Relaxed crystal structures

Au2As2O7 (Imm2), relaxed in r2SCAN:
{"group": "Imm2", "cell": {"a": 11.966, "b": 6.458, "c": 4.702}, "sites": [["Au", "4c", 0.1086, 0, 0], ["As", "4c", 0.1247, 0.5, 0.1934], ["O", "8e", 0.1196, 0.3033, -0.0424], ["O", "2b", 0, 0.5, 0.3898], ["O", "4c", 0.2161, 0.5, 0.4585]]}

CaAu2O3 (Pccm), relaxed in r2SCAN:
{"group": "Pccm", "cell": {"a": 7.055, "b": 3.509, "c": 6.948}, "sites": [["Au", "4i", 0.1801, 0, 0.25], ["O", "2f", 0.5, 0, 0.25], ["O", "4q", 0.193, 0.277, 0], ["Ca", "2b", 0.5, 0.5, 0]]}

Na5AuO3 (Cccm), relaxed in r2SCAN:
{"group": "Cccm", "cell": {"a": 5.417, "b": 16.233, "c": 5.852}, "sites": [["Au", "4c", 0, 0, 0], ["Na", "4b", 0, 0.5, 0.25], ["Na", "8h", 0, 0.1595, 0.25], ["Na", "8h", 0, 0.3285, 0.25], ["O", "8l", 0.2719, 0.0896, 0], ["O", "4f", 0.25, 0.75, 0]]}

NaLa2AuO4 (C222), relaxed in r2SCAN:
{"group": "C222", "cell": {"a": 5.555, "b": 17.196, "c": 5.83}, "sites": [["Au", "4i", 0, 0, 0.2565], ["Na", "2b", 0, 0.5, 0], ["Na", "2c", 0.5, 0, 0.5], ["La", "4g", 0, 0.1747, 0], ["La", "4h", 0, 0.3222, 0.5], ["O", "8l", 0.2752, 0.0797, 0.7429], ["O", "4k", 0.25, 0.25, 0.2494], ["O", "4k", 0.25, 0.25, 0.7549]]}
